Relaxed structures: amorphous Sn80Ga10In10 oxide

A learned potential made each cell by melting and quenching, and DFT then relaxed it at 0 K.

A cell of the glass, with its volume free (Ga3In3O65Sn28), relaxed in r2SCAN+rVV10:
99
Lattice="10.8414 0 0 0 10.8414 0 0 0 10.8414" pbc="T T T"
O 5.65 0.503 0.083
O 7.54 3.827 0.136
O 10.535 2.358 0.183
O 10.479 4.957 0.449
Ga 5.997 4.994 0.49
O 7.482 9.173 0.646
Sn 4.187 1.768 0.697
O 6.972 6.639 0.809
O 9.709 7.607 0.783
O 4.568 8.768 0.769
O 4.315 5.902 1.004
Sn 7.352 0.272 1.085
Sn 9.224 3.499 1.201
O 1.827 6.526 1.246
Ga 2.836 8.235 1.304
Sn 0.559 1.139 1.478
O 2.504 1.288 1.767
O 8.126 1.842 2.037
Sn 10.706 6.36 2.032
Sn 6.221 8.139 1.984
O 6.188 4.568 2.328
O 9.108 5.075 2.464
O 10.655 10.515 2.51
O 5.049 1.652 2.571
O 6.327 10.098 2.604
O 10.444 2.594 2.745
O 3.142 3.711 2.761
Sn 4.413 5.226 2.968
O 4.781 7.309 3.142
O 2.44 8.721 3.059
O 7.338 7.33 3.576
Sn 3.399 1.946 3.716
Sn 7.579 5.294 3.686
O 0.105 7.875 3.667
O 0.775 5.403 3.761
Sn 8.946 1.896 3.987
Sn 0.897 9.823 4.031
Sn 6.137 0.198 4.344
O 1.624 1.041 4.284
O 8.155 0.179 4.365
O 7.594 3.329 4.418
O 3.369 5.862 4.544
Sn 1.848 7.148 4.469
O 4.136 0.298 4.716
O 5.88 5.252 4.827
O 9.072 5.602 5.055
In 5.749 7.428 5.11
O 4.213 3.122 5.273
Sn 10.755 4.522 5.388
O 10.13 2.561 5.517
O 5.793 9.456 5.533
O 2.106 8.888 5.595
O 10.691 10.585 5.689
O 6.392 1.469 5.935
O 1.579 3.433 6.031
Sn 6.137 3.498 6.053
Sn 3.142 4.649 6.142
Sn 0.962 1.439 6.171
O 1.704 6.153 6.339
O 9.573 7.93 6.342
Sn 3.986 9.894 6.474
O 4.198 7.669 6.704
Sn 8.652 6.288 6.94
O 6.818 7.07 6.933
O 2.614 0.52 7.043
O 7.613 4.488 7.027
O 4.746 4.805 7.232
O 10.346 5.144 7.253
Sn 9.725 9.597 7.258
O 8.721 0.471 7.673
Ga 6.847 0.86 7.685
In 2.064 7.583 7.883
O 5.459 10.554 8.013
O 0.548 1.405 8.159
O 6.388 2.558 8.207
Sn 5.25 6.647 8.192
O 0.695 9.358 8.168
O 3.308 9.295 8.464
O 9.43 3.351 8.98
Sn 7.514 4 8.97
Sn 1.894 10.802 8.968
O 8.668 6.016 9.08
O 3.457 6.489 9.149
O 9.112 8.879 9.133
Sn 10.716 5.018 9.265
O 0.659 6.854 9.25
O 6.076 8.148 9.349
Sn 9.784 1.379 9.361
O 1.687 4.159 9.487
O 6.06 5.307 9.463
Sn 4.847 9.769 9.822
O 3.414 0.635 10.01
O 8.109 0.915 10.211
Sn 7.97 7.645 10.23
In 0.088 8.629 10.305
O 0.267 0.065 10.391
Sn 2.9 5.199 10.624
O 4.337 3.595 10.831
O 2.011 9.118 10.779

A cell of the glass, with its volume free (Ga3In3O65Sn28), relaxed in r2SCAN+rVV10:
99
Lattice="10.7529 0 0 0 10.7529 0 0 0 10.7529" pbc="T T T"
O 5.734 5.62 0.002
Ga 5.895 7.512 0.012
O 9.719 2.33 0.109
O 8.436 4.495 0.102
Sn 3.294 9.336 0.256
Sn 5.302 1.59 0.548
Sn 8.796 8.507 0.66
O 1.312 3.48 0.875
O 7.5 7.069 1.111
Sn 1.092 6.699 1.212
O 4.735 8.252 1.246
O 0.885 0.806 1.388
Sn 10.096 3.963 1.381
O 6.078 3.277 1.545
Sn 7.121 5.134 1.517
O 10.534 8.107 1.812
O 3.84 2.055 1.933
O 5.609 0.176 2.048
O 2.81 10.078 1.989
O 8.522 9.678 2.292
Sn 1.871 2.311 2.437
O 2.527 6.8 2.549
In 10.038 0.377 2.552
O 0.271 5.445 2.62
O 8.511 4.124 2.711
O 5.628 5.642 2.814
Sn 4.701 3.852 2.891
O 10.66 2.632 3.019
O 2.737 4.111 2.98
O 8.29 1.36 3.187
In 4.452 7.562 3.178
Sn 3.936 0.122 3.412
Sn 7.026 10.506 3.456
O 8.631 6.702 3.643
O 6.377 8.569 3.647
Sn 10.155 7.939 3.857
Sn 1.835 5.547 4.104
O 2.617 1.467 4.185
O 10.666 9.925 4.161
Sn 9.004 2.872 4.335
O 3.577 9.146 4.41
O 5.524 0.573 4.628
O 4.913 3.373 4.747
O 3.736 6.167 4.702
O 0.984 7.227 4.874
Sn 7.395 7.464 5.013
O 7.814 10.694 5.427
O 1.674 4.042 5.466
O 9.072 8.414 5.539
O 10.144 1.573 5.632
O 6.753 5.601 5.608
O 7.436 2.868 5.7
O 9.732 4.17 5.714
Sn 3.347 2.913 5.831
In 2.232 8.739 5.901
Sn 9.727 10.356 6.036
O 5.712 7.934 6.072
Sn 4.833 6 6.332
Sn 6.506 1.168 6.416
Sn 8.002 4.553 6.845
O 0.678 9.631 6.872
O 4.703 1.773 7.037
Sn 0.233 2.866 7.041
O 2.117 1.937 7.053
O 4.067 4.365 7.204
O 3.341 7.385 7.175
O 3.418 10.041 7.439
O 8.786 6.268 7.54
Sn 4.936 8.745 7.714
O 6.221 10.253 7.813
O 9.093 9.629 7.879
O 7.855 1.441 8.004
O 5.551 6.372 8.179
O 0.947 7.178 8.229
O 10.521 1.332 8.333
O 9.373 3.798 8.274
O 0.994 4.364 8.285
O 6.819 3.913 8.435
Sn 3.415 1.068 8.46
Sn 0.081 8.992 8.742
Sn 10.243 5.803 8.773
Ga 2.712 6.926 8.943
Sn 5.043 4.626 9.114
Sn 7.77 10.504 9.133
O 4.332 8.173 9.539
Sn 8.167 2.837 9.574
O 2.135 2.027 9.73
O 3.137 5.27 9.725
O 1.529 10.091 9.704
O 4.626 2.748 9.75
Ga 1.876 3.894 9.879
O 9.807 7.635 9.888
O 4.273 0.173 10.147
Sn 0.396 1.021 10.182
O 7.119 8.94 10.223
O 9.557 10.261 10.392
O 7.133 1.274 10.48
O 0.229 5.399 10.647
O 2.078 7.729 10.599

A cell of the glass, with its volume free (Ga4In4O66Sn27), relaxed in r2SCAN+rVV10:
101
Lattice="10.9744 0 0 0 10.9744 0 0 0 10.9744" pbc="T T T"
O 0.839 6.487 0.142
O 4.209 3.714 0.215
Sn 2.013 0.002 0.307
O 5.475 10.831 0.303
O 10.959 10.968 0.267
Sn 6.717 1.424 0.362
O 2.27 1.989 0.384
O 7.425 3.319 0.419
O 9.543 4.882 0.609
O 5.991 5.994 1.032
O 9.991 2.386 1.243
O 3.083 7.185 1.159
O 8.014 0.222 1.363
O 6.471 8.501 1.352
Sn 4.442 8.762 1.58
Sn 3.183 3.228 1.839
Sn 6.289 4.232 1.793
Sn 9.948 0.487 1.948
O 2.843 9.989 1.864
O 5.744 2.196 2.048
Sn 1.469 6.446 2.108
O 1.626 4.363 2.325
In 9.78 4.069 2.529
O 0.836 8.327 2.726
Sn 7.288 9.824 2.67
O 0.846 0.502 2.837
O 9.286 9.54 2.832
O 4.538 4.542 2.869
O 5.206 10.245 2.947
O 3.287 1.771 3.15
O 7.784 3.965 3.204
O 10.787 5.964 3.244
O 4.532 7.777 3.353
O 9.639 1.396 3.715
Sn 1.79 9.858 3.738
Sn 5.125 1.288 3.798
Ga 10.232 8.218 3.8
O 7.087 0.543 4.002
O 2.425 6.273 4.011
O 10.743 3.514 4.327
Sn 4.446 6 4.281
O 6.976 8.779 4.398
O 6.429 5.815 4.539
Sn 0.701 1.76 4.612
Sn 1.142 4.91 4.696
Sn 5.014 9.16 4.799
O 0.181 9.436 4.934
O 5.243 2.908 5.039
O 9.217 7.217 4.979
O 2.107 0.461 5.089
In 7.123 3.943 5.229
O 3.016 9.1 5.199
Sn 8.61 0.803 5.27
O 2.124 3.259 5.427
Ga 7.322 7.235 5.434
O 4.843 0.071 5.487
O 5.318 7.585 6.011
O 10.505 1.064 6.135
O 3.844 5.375 6.141
O 8.736 10.066 6.245
O 7.816 2.245 6.342
O 8.164 5.36 6.534
O 0.502 5.505 6.471
Sn 3.92 3.387 6.573
Sn 3.166 10.82 6.735
Sn 10.846 10.102 6.846
Sn 9.851 6.685 6.87
O 7.907 7.678 7.278
O 3.846 1.605 7.516
O 5.909 3.792 7.456
O 10.822 8.24 7.537
In 4.027 7.129 7.583
O 4.192 9.374 7.806
O 1.513 10.623 7.757
O 6.56 0.078 8.017
Sn 7.959 9.553 8.054
Sn 7.044 2.111 8.234
Sn 7.123 5.328 8.274
O 2.957 3.821 8.409
In 1.118 4.852 8.535
O 10.237 5.876 8.705
O 9.717 10.311 8.67
O 8.19 3.734 8.793
O 2.44 6.633 8.796
O 5.52 6.368 8.872
Sn 5.079 10.215 9.422
O 0.159 3.292 9.49
O 6.758 8.979 9.524
O 5.581 1.978 9.636
Sn 3.588 2.411 9.714
O 3.328 0.331 9.751
O 8.226 1.411 9.831
O 7.905 6.34 9.863
Ga 10.653 9.529 10.065
O 1.522 9.19 10.31
Sn 9.387 3.119 10.394
Ga 2.372 7.529 10.4
Sn 9.843 6.501 10.535
O 4.388 8.448 10.482
Sn 6.303 7.306 10.592
O 9.502 8.379 10.856
